Relaxed point defects in TiNiAl5 (P4/mmm)

Each is one defect in a periodic cell, named by the atoms that it adds and removes. Nearby atoms may have rearranged, and its site needn't be the most stable one. Unless it was free, the lattice is the bulk crystal's, which may come from another functional.

One interstitial He atom (Al10HeNi2Ti2), relaxed in r2SCAN with the lattice free:
15
Lattice="-4.119 -4.119 0 -8.2381 0 0 20.5952 0 -6.4055" pbc="T T T"
Al 10.298 -2.06 -6.365
Al 6.179 -4.053 -4.53
Al 8.172 -2.06 -4.53
Al 12.423 -2.06 -4.53
Al 14.417 -0.066 -4.53
He 2.06 -2.06 -3.203
Ni 4.119 0 -3.203
Ni 8.238 0 -3.203
Al -2.06 -4.053 -1.875
Al -4.053 -2.06 -1.875
Al -0.066 -2.06 -1.875
Al -2.06 -0.066 -1.875
Al -6.179 -2.06 -0.04
Ti -4.119 0 0
Ti 0 0 0
